Relaxed surfaces of GaFe8 (C2/m)

Miller indices refer to the conventional cell with roughly a = 12.2 Å, b = 4.1 Å, c = 4.8 Å, beta = 115.2°. A slab's termination, or an adsorbate's site, needn't be the most stable one. Unless it was free, the lattice is the bulk crystal's, which may come from another functional.

A (010) slab (32 Fe and 4 Ga atoms, net moment 80.9 μB), relaxed in RPBE:
36
Lattice="4.791 0 0 0.4512 11.161 0 0 0 20.3081" pbc="T T F"
Ga 0 0 6.909
Fe 2.223 1.29 7.092
Fe 4.379 2.52 7.116
Fe 1.758 3.72 7.142
Fe 3.954 4.939 7.073
Fe 1.288 6.222 7.073
Fe 3.484 7.441 7.142
Fe 0.863 8.641 7.116
Fe 3.019 9.871 7.092
Fe 3.456 0.638 9.076
Fe 0.877 1.847 9.114
Fe 3.045 3.081 9.131
Fe 0.401 4.328 9.129
Fe 4.842 6.833 9.129
Fe 2.197 8.08 9.131
Fe 4.365 9.314 9.114
Fe 1.787 10.523 9.076
Ga 2.621 5.581 9.184
Ga 0 0 11.124
Fe 2.221 1.253 11.179
Fe 4.367 2.499 11.177
Fe 1.744 3.733 11.194
Fe 3.956 4.942 11.232
Fe 1.286 6.219 11.232
Fe 3.498 7.428 11.194
Fe 0.875 8.662 11.177
Fe 3.022 9.908 11.179
Fe 3.458 0.641 13.235
Fe 0.863 1.861 13.166
Fe 3.033 3.061 13.192
Fe 0.398 4.29 13.216
Fe 4.844 6.871 13.216
Fe 2.209 8.1 13.192
Fe 4.379 9.3 13.166
Fe 1.784 10.52 13.235
Ga 2.621 5.581 13.399

A (010) slab with N added as an adsorbate (64 Fe, 8 Ga and 1 N atoms, net moment 159.5 μB), relaxed in RPBE with the first 36 atoms held:
73
Lattice="9.5819 0 0 0.4512 11.161 0 0 0 20.3081" pbc="T T F"
Ga 0 0 5.659
Ga 4.791 0 5.659
Fe 2.223 1.29 5.842
Fe 7.014 1.29 5.842
Fe 3.954 4.939 5.823
Fe 8.745 4.939 5.823
Fe 1.288 6.222 5.823
Fe 6.079 6.222 5.823
Fe 3.019 9.871 5.842
Fe 7.81 9.871 5.842
Fe 4.379 2.52 5.866
Fe 9.17 2.52 5.866
Fe 1.758 3.72 5.892
Fe 6.549 3.72 5.892
Fe 3.484 7.441 5.892
Fe 8.275 7.441 5.892
Fe 0.863 8.641 5.866
Fe 5.654 8.641 5.866
Fe 3.456 0.638 7.826
Fe 8.247 0.638 7.826
Fe 1.787 10.523 7.826
Fe 6.577 10.523 7.826
Fe 0.877 1.847 7.864
Fe 5.668 1.847 7.864
Fe 3.045 3.081 7.881
Fe 7.836 3.081 7.881
Fe 0.401 4.328 7.879
Fe 5.192 4.328 7.879
Ga 2.621 5.581 7.934
Ga 7.412 5.581 7.934
Fe 4.842 6.833 7.879
Fe 9.633 6.833 7.879
Fe 2.197 8.08 7.881
Fe 6.988 8.08 7.881
Fe 4.365 9.314 7.864
Fe 9.156 9.314 7.864
Ga 4.791 0 9.837
Ga 0 0 9.853
Fe 7.005 1.237 9.948
Fe 2.197 1.272 9.9
Fe 4.361 2.489 9.949
Fe 9.149 2.501 9.926
Fe 1.737 3.743 9.943
Fe 8.296 7.418 9.943
Fe 0.884 8.66 9.926
Fe 5.672 8.672 9.949
Fe 3.028 9.924 9.948
Fe 7.836 9.889 9.9
Fe 6.529 3.715 9.958
Fe 3.958 4.942 9.995
Fe 8.743 4.936 9.98
Fe 1.29 6.225 9.98
Fe 6.075 6.219 9.995
Fe 3.504 7.446 9.958
Fe 3.296 0.718 11.95
Fe 0.852 1.882 11.917
Fe 3.004 3.102 11.948
Fe 7.029 8.059 11.948
Fe 9.181 9.279 11.917
Fe 6.737 10.443 11.95
Fe 8.301 0.62 11.975
Fe 5.616 1.759 11.973
Fe 7.79 3.029 11.959
Fe 5.206 4.247 11.982
Fe 0.383 4.289 11.971
Fe 4.827 6.914 11.982
Fe 9.65 6.872 11.971
Fe 2.243 8.132 11.959
Fe 4.417 9.402 11.973
Fe 1.732 10.541 11.975
Ga 2.606 5.605 12.155
Ga 7.427 5.556 12.155
N 4.791 0 12.622

A (010) slab with N added as an adsorbate (64 Fe, 8 Ga and 1 N atoms, net moment 159.8 μB), relaxed in RPBE with the first 36 atoms held:
73
Lattice="9.5819 0 0 0.4512 11.161 0 0 0 20.3081" pbc="T T F"
Ga 0 0 5.659
Ga 4.791 0 5.659
Fe 2.223 1.29 5.842
Fe 7.014 1.29 5.842
Fe 3.954 4.939 5.823
Fe 8.745 4.939 5.823
Fe 1.288 6.222 5.823
Fe 6.079 6.222 5.823
Fe 3.019 9.871 5.842
Fe 7.81 9.871 5.842
Fe 4.379 2.52 5.866
Fe 9.17 2.52 5.866
Fe 1.758 3.72 5.892
Fe 6.549 3.72 5.892
Fe 3.484 7.441 5.892
Fe 8.275 7.441 5.892
Fe 0.863 8.641 5.866
Fe 5.654 8.641 5.866
Fe 3.456 0.638 7.826
Fe 8.247 0.638 7.826
Fe 1.787 10.523 7.826
Fe 6.577 10.523 7.826
Fe 0.877 1.847 7.864
Fe 5.668 1.847 7.864
Fe 3.045 3.081 7.881
Fe 7.836 3.081 7.881
Fe 0.401 4.328 7.879
Fe 5.192 4.328 7.879
Ga 2.621 5.581 7.934
Ga 7.412 5.581 7.934
Fe 4.842 6.833 7.879
Fe 9.633 6.833 7.879
Fe 2.197 8.08 7.881
Fe 6.988 8.08 7.881
Fe 4.365 9.314 7.864
Fe 9.156 9.314 7.864
Ga 5.271 11.144 9.83
Ga 0.002 0.007 9.896
Fe 2.226 1.251 9.898
Fe 7.016 1.259 9.914
Fe 4.362 2.492 9.943
Fe 9.135 2.517 9.899
Fe 6.531 3.733 9.941
Fe 8.292 7.439 9.942
Fe 5.675 8.646 9.928
Fe 0.885 8.672 9.935
Fe 3.026 9.91 9.943
Fe 7.818 9.91 9.928
Fe 1.742 3.725 9.969
Fe 3.954 4.928 9.98
Fe 8.735 4.957 9.986
Fe 1.287 6.22 9.99
Fe 6.08 6.212 9.982
Fe 3.497 7.421 9.954
Fe 0.692 1.939 11.917
Fe 5.694 1.854 11.915
Fe 7.816 3.089 11.934
Fe 7.02 8.1 11.945
Fe 4.396 9.262 11.92
Fe 9.199 9.335 11.921
Fe 3.678 0.532 11.953
Fe 8.215 0.651 11.979
Fe 3.003 2.943 12.023
Fe 0.377 4.332 11.974
Fe 5.16 4.265 11.971
Fe 4.858 6.843 11.964
Fe 9.614 6.899 11.964
Fe 2.194 8.115 11.956
Fe 6.562 10.514 11.988
Fe 1.845 10.617 12.025
Ga 2.637 5.534 12.137
Ga 7.388 5.585 12.182
N 2.17 1.194 12.637

A (010) slab (64 Fe and 8 Ga atoms, net moment 162.1 μB), relaxed in RPBE with the first 36 atoms held:
72
Lattice="9.5819 0 0 0.4512 11.161 0 0 0 20.3081" pbc="T T F"
Ga 0 0 5.659
Ga 4.791 0 5.659
Fe 2.223 1.29 5.842
Fe 7.014 1.29 5.842
Fe 3.954 4.939 5.823
Fe 8.745 4.939 5.823
Fe 1.288 6.222 5.823
Fe 6.079 6.222 5.823
Fe 3.019 9.871 5.842
Fe 7.81 9.871 5.842
Fe 4.379 2.52 5.866
Fe 9.17 2.52 5.866
Fe 1.758 3.72 5.892
Fe 6.549 3.72 5.892
Fe 3.484 7.441 5.892
Fe 8.275 7.441 5.892
Fe 0.863 8.641 5.866
Fe 5.654 8.641 5.866
Fe 3.456 0.638 7.826
Fe 8.247 0.638 7.826
Fe 1.787 10.523 7.826
Fe 6.577 10.523 7.826
Fe 0.877 1.847 7.864
Fe 5.668 1.847 7.864
Fe 3.045 3.081 7.881
Fe 7.836 3.081 7.881
Fe 0.401 4.328 7.879
Fe 5.192 4.328 7.879
Ga 2.621 5.581 7.934
Ga 7.412 5.581 7.934
Fe 4.842 6.833 7.879
Fe 9.633 6.833 7.879
Fe 2.197 8.08 7.881
Fe 6.988 8.08 7.881
Fe 4.365 9.314 7.864
Fe 9.156 9.314 7.864
Ga 0 -0.001 9.876
Ga 4.791 -0.001 9.875
Fe 2.221 1.251 9.93
Fe 7.011 1.252 9.929
Fe 4.368 2.498 9.927
Fe 9.159 2.498 9.929
Fe 1.746 3.731 9.944
Fe 6.537 3.731 9.944
Fe 3.496 7.429 9.944
Fe 8.287 7.429 9.944
Fe 0.874 8.661 9.929
Fe 5.665 8.661 9.928
Fe 3.021 9.908 9.929
Fe 7.812 9.908 9.93
Fe 3.955 4.943 9.981
Fe 8.746 4.943 9.982
Fe 1.286 6.217 9.982
Fe 6.077 6.217 9.981
Fe 0.864 1.857 11.919
Fe 5.655 1.859 11.918
Fe 3.034 3.058 11.944
Fe 7.824 3.06 11.943
Fe 2.207 8.098 11.944
Fe 6.998 8.1 11.944
Fe 4.376 9.299 11.918
Fe 9.167 9.301 11.919
Fe 3.458 0.638 11.988
Fe 8.248 0.64 11.987
Fe 0.399 4.288 11.964
Fe 5.19 4.289 11.963
Fe 4.842 6.869 11.964
Fe 9.632 6.87 11.964
Fe 1.784 10.518 11.988
Fe 6.573 10.52 11.988
Ga 2.621 5.579 12.154
Ga 7.411 5.58 12.154

A (010) slab (48 Fe and 6 Ga atoms, net moment 126.8 μB), relaxed in r2SCAN:
54
Lattice="4.7587 0 0 0.4826 11.0509 0 0 0 24.3342" pbc="T T F"
Ga 0 0 6.972
Fe 2.211 1.27 7.117
Fe 4.365 2.497 7.114
Fe 1.762 3.688 7.149
Fe 3.947 4.896 7.057
Fe 1.295 6.155 7.057
Fe 3.48 7.363 7.149
Fe 0.876 8.553 7.114
Fe 3.031 9.781 7.117
Fe 3.437 0.622 9.092
Fe 0.882 1.83 9.108
Fe 3.042 3.049 9.123
Fe 0.429 4.287 9.104
Ga 2.621 5.525 9.141
Fe 4.812 6.764 9.104
Fe 2.199 8.002 9.123
Fe 4.36 9.221 9.108
Fe 1.805 10.429 9.092
Ga 0 0 11.127
Fe 2.185 1.25 11.144
Fe 3.056 9.801 11.144
Fe 4.35 2.484 11.151
Fe 1.745 3.695 11.156
Fe 3.952 4.901 11.163
Fe 1.289 6.15 11.163
Fe 3.496 7.356 11.156
Fe 0.892 8.566 11.151
Fe 3.427 0.625 13.171
Fe 0.875 1.83 13.178
Fe 3.03 3.041 13.183
Fe 0.435 4.275 13.191
Ga 2.621 5.525 13.207
Fe 4.806 6.776 13.191
Fe 2.212 8.01 13.183
Fe 4.366 9.221 13.178
Fe 1.814 10.426 13.171
Ga 0 0 15.193
Fe 2.191 1.239 15.23
Fe 4.337 2.477 15.211
Fe 1.739 3.695 15.226
Fe 3.943 4.903 15.242
Fe 1.298 6.148 15.242
Fe 3.502 7.356 15.226
Fe 0.904 8.574 15.211
Fe 3.05 9.812 15.23
Fe 0.859 1.837 17.186
Fe 3.014 3.028 17.221
Fe 0.41 4.256 17.217
Fe 4.831 6.795 17.217
Fe 2.227 8.023 17.221
Fe 4.382 9.214 17.186
Fe 3.433 0.629 17.277
Fe 1.808 10.422 17.277
Ga 2.621 5.525 17.362

A (31-2) slab (48 Fe and 6 Ga atoms, net moment 127.5 μB), relaxed in r2SCAN:
54
Lattice="6.2657 0 0 -1.9881 8.4177 0 0 0 24.3587" pbc="T T F"
Ga 2.693 6.557 6.962
Fe 4.03 0.95 7.145
Fe -0.643 2.867 7.096
Fe 3.325 3.769 7.127
Fe -1.875 8.396 7.098
Fe 1.699 1.89 7.162
Fe 0.995 4.692 7.161
Fe -1.242 5.615 7.167
Fe 0.354 7.49 7.174
Fe 2.047 0.47 9.145
Fe 3.659 2.365 9.1
Fe 1.375 3.296 9.106
Fe -0.938 4.216 9.146
Fe 3.021 5.149 9.14
Fe 0.685 6.107 9.13
Fe -1.617 7.04 9.139
Fe 2.335 7.953 9.133
Ga -0.279 1.413 9.153
Fe 3.991 0.966 11.137
Fe 2.696 6.566 11.126
Fe 1.685 1.888 11.168
Fe -0.634 2.814 11.197
Fe 3.362 3.735 11.174
Ga 1.033 4.687 11.172
Fe -1.299 5.64 11.16
Fe 0.382 7.491 11.177
Fe -1.924 8.412 11.191
Fe 2.013 0.499 13.185
Fe -0.257 1.42 13.161
Fe 3.689 2.346 13.191
Fe 1.384 3.268 13.222
Fe -0.955 4.24 13.168
Fe 3.004 5.16 13.181
Fe 0.691 6.086 13.233
Fe -1.58 7.012 13.199
Ga 2.354 7.965 13.187
Fe 0.047 0.018 15.212
Ga -0.612 2.821 15.206
Fe 3.327 3.764 15.214
Fe 1.052 4.699 15.225
Fe -1.262 5.612 15.22
Fe 2.702 6.545 15.229
Fe 0.365 7.502 15.218
Fe 4 0.938 15.253
Fe 1.716 1.869 15.259
Fe 2.05 0.465 17.232
Fe 3.676 2.344 17.196
Fe 1.345 3.284 17.214
Fe 3.033 5.161 17.185
Fe -1.637 7.037 17.191
Fe 2.392 7.959 17.198
Fe -0.248 1.367 17.263
Fe -1.004 4.256 17.261
Ga 0.694 6.095 17.396

A (60-1) slab (48 Fe and 6 Ga atoms, net moment 127.1 μB), relaxed in r2SCAN:
54
Lattice="4.0777 0 0 2.0388 12.8989 0 0 0 24.3966" pbc="T T F"
Ga 2.039 8.595 6.998
Fe 4.078 1.47 7.079
Fe 2.039 2.872 7.138
Fe 2.039 5.744 7.146
Fe 2.039 11.432 7.082
Fe 4.078 4.333 7.166
Fe 4.078 7.137 7.189
Fe 4.078 10.059 7.161
Fe 4.078 12.872 7.159
Fe 2.039 1.47 9.125
Fe 4.078 2.848 9.108
Fe 4.078 5.753 9.133
Fe 4.078 8.612 9.139
Fe 4.078 11.441 9.124
Ga 4.078 0.004 9.163
Fe 2.039 4.304 9.153
Fe 2.039 7.169 9.17
Fe 2.039 10.045 9.163
Fe 2.039 0.009 11.169
Fe 4.078 1.443 11.214
Fe 2.039 2.832 11.172
Ga 4.078 4.294 11.169
Fe 2.039 5.771 11.188
Fe 4.078 7.173 11.158
Fe 2.039 8.602 11.191
Fe 4.078 10.043 11.155
Fe 2.039 11.461 11.216
Fe 2.039 1.443 13.181
Fe 4.078 2.862 13.242
Fe 2.039 4.302 13.206
Fe 4.078 5.732 13.239
Fe 2.039 7.134 13.208
Ga 4.078 8.61 13.228
Fe 2.039 10.072 13.225
Fe 4.078 11.461 13.183
Fe 2.039 12.896 13.227
Ga 2.039 0.002 15.233
Fe 2.039 2.859 15.234
Fe 2.039 5.735 15.227
Fe 2.039 8.601 15.243
Fe 4.078 1.464 15.272
Fe 4.078 4.292 15.257
Fe 4.078 7.151 15.264
Fe 4.078 10.057 15.288
Fe 2.039 11.434 15.271
Fe 4.078 0.032 17.238
Fe 4.078 2.845 17.235
Fe 4.078 5.767 17.208
Fe 4.078 8.572 17.23
Fe 2.039 1.473 17.315
Fe 2.039 7.16 17.25
Fe 2.039 10.032 17.259
Fe 4.078 11.435 17.317
Ga 2.039 4.31 17.398

A (001) slab (24 Fe and 3 Ga atoms, net moment 64.7 μB), relaxed in r2SCAN with the first 9 atoms held:
27
Lattice="4.0777 0 0 2.0388 6.1154 0 0 0 25.607" pbc="T T F"
Fe 4.078 2.07 11.372
Fe 2.039 4.048 11.37
Fe 4.078 6.109 11.4
Fe 4.078 0.028 12.796
Fe 2.039 2.006 12.793
Fe 4.078 4.083 12.765
Fe 4.078 2.045 14.237
Ga 2.039 4.076 14.232
Fe 4.078 6.108 14.227
Fe 4.078 0.004 7.125
Fe 2.039 2.056 7.137
Fe 4.078 4.065 7.137
Fe 4.078 6.115 8.423
Fe 4.078 2.055 8.462
Fe 2.039 4.059 8.458
Fe 2.039 2.025 9.935
Fe 4.078 4.088 9.938
Ga 2.039 6.115 9.933
Fe 4.078 0.031 15.667
Fe 2.039 2.008 15.651
Fe 4.078 4.073 15.701
Fe 4.078 2.045 17.079
Fe 2.039 4.112 17.112
Fe 4.078 6.087 17.126
Fe 4.078 4.034 18.443
Fe 4.078 0.059 18.453
Ga 2.039 2.047 18.513

A (100) slab (32 Fe and 4 Ga atoms, net moment 85.5 μB), relaxed in r2SCAN:
36
Lattice="4.7587 0 0 0 8.1554 0 0 0 25.1909" pbc="T T F"
Ga 0.033 0 7.22
Fe 3.528 2.162 7.806
Fe 3.528 5.993 7.806
Fe 2.319 0 8.235
Fe 1.99 4.078 8.351
Fe 0.932 1.942 8.931
Fe 0.932 6.213 8.931
Fe 4.346 4.078 9.392
Fe 4.327 0 9.624
Fe 3.051 2.052 10.119
Fe 3.051 6.103 10.119
Fe 1.761 0 10.765
Fe 1.744 4.078 10.761
Fe 0.431 2.041 11.355
Fe 0.431 6.114 11.355
Fe 3.956 4.078 11.942
Fe 3.939 0 11.998
Ga 2.621 2.055 12.595
Ga 2.621 6.1 12.595
Fe 1.302 0 13.193
Fe 1.285 4.078 13.249
Fe 0.051 2.041 13.836
Fe 0.051 6.114 13.836
Fe 3.481 0 14.426
Fe 3.498 4.078 14.43
Fe 2.191 2.052 15.072
Fe 2.191 6.103 15.072
Fe 0.914 0 15.566
Fe 0.895 4.078 15.799
Fe 4.309 1.942 16.26
Fe 4.309 6.213 16.26
Fe 3.251 4.078 16.84
Fe 2.922 0 16.956
Fe 1.714 2.162 17.385
Fe 1.714 5.993 17.385
Ga 0.45 0 17.971

A (40-1) slab (32 Fe and 4 Ga atoms, net moment 85.6 μB), relaxed in r2SCAN:
36
Lattice="4.0777 0 0 2.0388 8.8372 0 0 0 25.6511" pbc="T T F"
Fe 2.039 7.048 7.227
Fe 4.078 8.504 7.446
Fe 4.078 0.954 7.781
Fe 2.039 2.324 8.13
Ga 4.078 3.748 8.203
Fe 2.039 5.07 8.727
Fe 4.078 6.456 8.883
Fe 2.039 7.896 9.386
Fe 2.039 0.483 9.7
Fe 4.078 1.86 10.057
Fe 2.039 3.251 10.37
Fe 4.078 4.639 10.675
Fe 2.039 5.986 10.978
Ga 4.078 7.405 11.3
Fe 4.078 0.018 11.697
Fe 2.039 1.393 11.995
Fe 4.078 2.781 12.349
Fe 2.039 4.187 12.649
Fe 4.078 5.545 13.002
Fe 2.039 6.951 13.302
Fe 4.078 8.339 13.656
Fe 4.078 0.876 13.955
Ga 2.039 2.327 14.351
Fe 4.078 3.746 14.673
Fe 2.039 5.093 14.976
Fe 4.078 6.481 15.281
Fe 2.039 7.872 15.594
Fe 2.039 0.412 15.952
Fe 4.078 1.836 16.265
Fe 2.039 3.276 16.768
Fe 4.078 4.662 16.924
Ga 2.039 5.984 17.448
Fe 4.078 7.408 17.521
Fe 2.039 8.778 17.87
Fe 2.039 1.228 18.205
Fe 4.078 2.684 18.424

A (10-1) slab (40 Fe and 5 Ga atoms, net moment 108 μB), relaxed in r2SCAN:
45
Lattice="4.0777 0 0 0 11.0614 0 0 0 25.6941" pbc="T T F"
Fe 0 5.956 7.121
Fe 2.039 1.773 7.418
Fe 0 8.452 7.651
Fe 2.039 4.247 7.851
Ga 0 0.008 8.017
Fe 2.039 6.803 8.264
Fe 0 2.497 8.556
Fe 2.039 9.247 8.857
Fe 0 4.85 9.147
Fe 2.039 0.591 9.444
Fe 0 7.282 9.681
Fe 2.039 2.968 9.945
Fe 0 9.728 10.189
Ga 2.039 5.437 10.478
Fe 0 1.137 10.733
Fe 2.039 7.897 10.977
Fe 0 3.547 11.278
Fe 2.039 10.291 11.491
Fe 0 5.986 11.83
Fe 2.039 1.657 12.062
Fe 0 8.396 12.308
Fe 2.039 4.072 12.609
Ga 0 10.854 12.847
Fe 2.039 6.574 13.085
Fe 0 2.251 13.386
Fe 2.039 8.989 13.632
Fe 0 4.66 13.864
Fe 2.039 0.355 14.203
Fe 0 7.099 14.417
Fe 2.039 2.749 14.717
Fe 0 9.509 14.961
Ga 2.039 5.209 15.216
Fe 0 0.918 15.505
Fe 2.039 7.678 15.749
Fe 0 3.364 16.013
Fe 2.039 10.055 16.251
Fe 0 5.796 16.547
Fe 2.039 1.399 16.837
Fe 0 8.149 17.138
Fe 2.039 3.843 17.43
Ga 0 10.639 17.677
Fe 2.039 6.399 17.844
Fe 0 2.194 18.043
Fe 2.039 8.873 18.276
Fe 0 4.69 18.573

A (31-1) slab (32 Fe and 4 Ga atoms, net moment 86.2 μB), relaxed in r2SCAN:
36
Lattice="6.2668 0 0 -0.2969 6.2586 0 0 0 24.2028" pbc="T T F"
Fe 1.045 0.947 7.246
Fe 3.077 3.068 7.239
Fe 4.99 5.194 7.219
Ga 0.628 3.39 7.813
Fe 4.971 1.256 8.012
Fe 2.641 5.394 7.998
Fe 2.635 1.434 8.904
Fe 4.636 3.582 8.913
Fe 0.348 5.63 8.952
Fe 0.347 1.681 9.815
Fe 2.316 3.771 9.827
Fe 4.285 5.85 9.814
Ga 4.283 1.908 10.755
Fe 0.005 3.964 10.758
Fe 1.988 6.063 10.761
Fe 6.224 0.014 11.617
Fe 1.94 2.119 11.614
Fe 3.962 4.223 11.661
Fe 1.641 4.373 12.542
Fe 3.961 0.218 12.588
Fe 5.944 2.324 12.586
Ga 1.618 0.43 13.447
Fe 3.615 2.533 13.441
Fe 5.599 4.632 13.444
Fe 5.553 0.657 14.388
Fe 1.319 2.746 14.389
Fe 3.288 4.825 14.376
Fe 3.266 0.903 15.299
Fe 5.256 2.966 15.251
Fe 0.968 5.014 15.29
Fe 0.93 1.082 16.191
Fe 2.962 3.202 16.205
Ga 4.976 5.206 16.389
Fe 4.855 1.391 16.956
Fe 0.613 3.402 16.984
Fe 2.527 5.529 16.964

A (310) slab (32 Fe and 4 Ga atoms, net moment 85.9 μB), relaxed in r2SCAN:
36
Lattice="4.7587 0 0 -2.1381 8.2427 0 0 0 24.1988" pbc="T T F"
Fe 1.229 1.181 7.24
Fe 2.134 3.848 7.24
Fe 2.979 6.58 7.215
Ga 0.541 7.403 7.82
Fe 3.48 1.89 8
Fe -0.4 4.677 7.995
Fe 0.877 2.725 8.923
Fe 1.794 5.493 8.912
Fe -2.102 8.241 8.938
Fe 2.211 0.807 9.834
Fe 3.068 3.552 9.799
Fe -0.818 6.322 9.801
Fe 1.352 7.121 10.745
Fe -0.404 1.636 10.761
Ga 0.49 4.395 10.761
Fe 1.811 2.446 11.627
Fe -1.242 7.929 11.607
Fe 2.684 5.229 11.651
Fe 3.04 0.509 12.547
Fe -0.846 3.292 12.572
Fe 0.069 6.052 12.592
Ga 0.475 1.343 13.438
Fe 1.37 4.102 13.438
Fe 2.234 6.86 13.454
Fe 2.656 2.186 14.4
Fe -1.246 4.931 14.365
Fe -0.354 7.659 14.398
Fe 3.93 0.245 15.287
Fe 0.088 3.013 15.275
Fe 0.93 5.74 15.261
Fe 1.365 1.062 16.204
Fe 2.244 3.848 16.199
Ga 3.045 6.578 16.379
Fe 3.59 1.891 16.958
Fe -0.264 4.557 16.959
Fe 0.607 7.401 16.984

A (20-1) slab (48 Fe and 6 Ga atoms, net moment 127.7 μB), relaxed in r2SCAN:
54
Lattice="6.2657 0 0 -2.6538 7.7115 0 0 0 27.4541" pbc="T T F"
Ga 3.557 7.705 7.212
Fe 1.203 6.883 7.697
Fe 2.664 3.073 7.757
Fe 0.263 2.357 8.07
Fe -1.052 6 8.086
Fe 4.323 1.407 8.616
Fe 2.926 5.402 8.613
Fe 1.964 0.679 8.879
Fe 0.701 4.56 9.004
Fe 4.587 3.734 9.425
Fe 3.271 7.596 9.645
Fe 2.28 2.925 10.041
Fe 0.928 6.807 10.053
Fe -0.037 2.16 10.487
Fe -1.368 5.979 10.496
Fe 3.959 1.367 11.02
Fe 2.628 5.214 11.027
Ga 1.626 0.559 11.468
Ga 0.303 4.416 11.522
Fe 4.233 3.614 12.004
Fe 2.906 7.469 12.044
Fe 1.965 2.826 12.529
Fe 0.628 6.692 12.532
Fe -0.357 2.04 12.986
Fe -1.682 5.883 12.982
Fe 3.608 1.243 13.451
Fe 2.282 5.096 13.466
Fe 1.263 0.437 13.988
Fe -0.063 4.289 14.003
Fe 3.902 3.492 14.468
Fe 2.573 7.36 14.473
Fe 1.58 2.707 14.925
Fe 0.263 6.552 14.922
Fe 4.25 5.774 15.41
Fe 5.578 1.919 15.45
Ga 3.242 1.116 15.932
Ga 1.918 4.973 15.986
Fe 0.917 0.318 16.427
Fe -0.414 4.166 16.434
Fe 3.582 3.372 16.967
Fe 2.259 7.264 16.958
Fe 1.264 2.608 17.413
Fe -0.037 6.436 17.401
Fe 3.885 5.648 17.809
Fe 5.224 1.798 18.029
Fe 2.844 0.972 18.451
Fe 1.581 4.853 18.575
Fe 0.618 0.13 18.841
Fe -0.778 4.125 18.839
Fe 3.282 3.175 19.384
Fe 1.943 7.243 19.369
Fe 0.881 2.46 19.697
Fe -0.312 6.361 19.758
Ga 3.6 5.539 20.242

A (62-1) slab (64 Fe and 8 Ga atoms, net moment 173 μB), relaxed in r2SCAN:
72
Lattice="8.6493 0 0 2.882 8.5993 0 0 0 24.2763" pbc="T T F"
Fe 1.567 1.55 7.133
Fe 7.084 1.5 7.134
Ga 4.32 4.324 7.083
Fe 7.204 4.294 7.145
Fe 4.449 7.022 7.125
Fe 4.312 1.504 7.172
Fe 1.507 4.307 7.169
Fe 9.947 7.075 7.159
Fe 7.186 7.232 7.19
Fe 2.859 0.015 8.543
Fe 5.778 0.015 8.539
Fe 8.667 2.809 8.47
Fe 5.758 2.858 8.513
Fe 5.8 5.747 8.521
Fe 8.654 5.701 8.498
Fe 2.867 5.788 8.54
Ga 2.901 8.586 8.471
Fe 2.888 2.893 8.566
Fe 7.196 1.439 9.994
Fe 1.43 1.465 9.989
Fe 4.348 1.451 9.98
Fe 4.34 4.321 10.002
Ga 7.215 4.273 9.989
Fe 10.081 4.294 9.992
Fe 4.328 7.137 9.984
Fe 7.23 7.161 9.968
Fe 10.071 7.167 10.005
Fe 0.01 0.003 11.406
Ga 2.886 0.002 11.426
Fe 5.762 0.002 11.427
Fe 8.658 2.831 11.415
Fe 2.905 2.86 11.395
Fe 5.746 2.863 11.441
Fe 2.903 5.739 11.395
Fe 5.753 5.746 11.432
Fe 8.642 5.767 11.411
Fe 7.232 1.44 12.835
Fe 7.216 4.3 12.85
Fe 10.107 7.156 12.844
Fe 1.423 1.443 12.881
Fe 4.32 1.472 12.861
Ga 1.443 4.301 12.85
Fe 4.319 4.3 12.87
Fe 7.218 7.135 12.865
Fe 4.308 7.163 12.881
Fe 2.897 0.009 14.285
Ga 5.763 0.029 14.287
Fe 2.899 2.838 14.288
Fe 5.782 2.864 14.283
Fe 8.629 2.852 14.296
Fe 5.789 5.735 14.271
Fe 8.63 5.741 14.308
Fe 2.882 5.765 14.293
Fe 11.52 8.581 14.275
Fe 1.44 1.41 15.71
Fe 1.469 4.287 15.733
Fe 7.2 4.288 15.737
Fe 4.343 7.114 15.736
Fe 7.22 1.445 15.763
Fe 4.311 1.493 15.807
Ga 4.31 4.316 15.805
Fe 7.206 7.201 15.778
Fe 10.06 7.155 15.755
Fe 5.774 0.009 17.131
Fe 2.761 2.753 17.144
Fe 5.894 2.803 17.142
Fe 8.666 2.799 17.104
Fe 8.674 5.67 17.086
Fe 5.913 5.827 17.118
Fe 5.704 8.595 17.107
Fe 2.762 5.88 17.151
Ga 2.891 8.579 17.194

A (51-1) slab (40 Fe and 5 Ga atoms, net moment 108.2 μB), relaxed in r2SCAN with the first 17 atoms held:
45
Lattice="6.2668 0 0 2.3564 8.183 0 0 0 24.3402" pbc="T T F"
Fe 5.308 5.575 10.29
Fe 7.248 3.531 10.519
Fe 2.999 1.415 10.768
Fe 7.295 7.554 10.998
Fe 3.003 5.493 11.252
Fe 4.975 3.412 11.482
Ga 0.663 1.331 11.689
Fe 4.975 7.433 11.897
Fe 6.947 5.353 12.127
Fe 2.654 3.291 12.381
Fe 4.595 1.247 12.61
Fe 2.702 7.314 12.859
Fe 4.642 5.27 13.089
Fe 6.617 3.209 13.342
Fe 2.322 1.129 13.573
Ga 6.633 7.23 13.78
Fe 2.321 5.149 13.988
Fe 6.137 1.771 7.128
Fe 4.141 8.037 7.376
Ga 6.025 5.926 7.539
Fe 1.518 3.843 7.735
Fe 3.719 1.71 7.97
Fe 7.995 7.811 8.198
Fe 3.631 5.845 8.382
Fe 5.583 3.686 8.599
Fe 1.368 1.67 8.924
Fe 5.678 7.774 9.161
Fe 7.652 5.654 9.393
Ga 3.296 3.636 9.595
Fe 5.265 1.543 9.8
Fe 3.347 7.629 10.048
Fe 4.292 3.094 14.229
Fe 6.258 1.002 14.462
Fe 4.322 7.137 14.725
Fe 6.291 5.045 14.956
Fe 1.973 2.988 15.152
Fe 3.937 0.9 15.42
Fe 2.082 6.985 15.699
Ga 4.024 5.011 16.045
Fe 5.905 2.893 16.104
Fe 1.593 0.811 16.282
Fe 6.008 6.909 16.499
Fe 1.578 4.757 16.708
Fe 3.546 2.663 16.9
Fe 5.507 0.714 17.145
